Relaxed structures: K3Cl2I

In K3Cl2I, every K atom was replaced by Na or Rb. Each began in the structure of K3Cl2I, and the atoms and the lattice relaxed within its symmetry.

Rb3Cl2I (P-6m2), held on the lattice of K3Cl2I, relaxed in LDA (VASP):
{"group": "P-6m2", "cell": {"a": 4.324, "c": 11.799}, "sites": [["Cl", "2h", "1/3", "2/3", 0.344], ["I", "1a", 0, 0, 0], ["Rb", "1f", "2/3", "1/3", 0.5], ["Rb", "2i", "2/3", "1/3", 0.191]]}
